Relaxed point defects in MgSnN2 (Pna21)

Each is one defect in a periodic cell, named by the atoms that it adds and removes. Nearby atoms may have rearranged, and its site needn't be the most stable one. Unless it was free, the lattice is the bulk crystal's, which may come from another functional.

One interstitial He atom (HeMg4N8Sn4), relaxed in r2SCAN with the lattice free:
17
Lattice="0.0086 0.0137 5.4895 5.9398 0.0159 0.0093 0.0186 6.9235 0.0172" pbc="T T T"
Sn 0.475 0.867 0.021
Sn 3.441 2.543 0.016
He 4.579 4.432 0.855
N 0.465 0.855 2.1
N 3.436 2.616 2.109
N 0.536 4.36 2.142
N 3.486 6.072 2.157
Mg 2.467 0.876 2.753
Mg 5.454 2.617 2.768
Sn 2.494 4.344 2.784
Sn 5.466 6.089 2.798
N 2.446 0.877 4.857
N 5.431 2.596 4.874
N 2.53 4.302 4.863
N 5.497 6.113 4.87
Mg 0.54 4.33 5.491
Mg 3.468 6.085 5.506
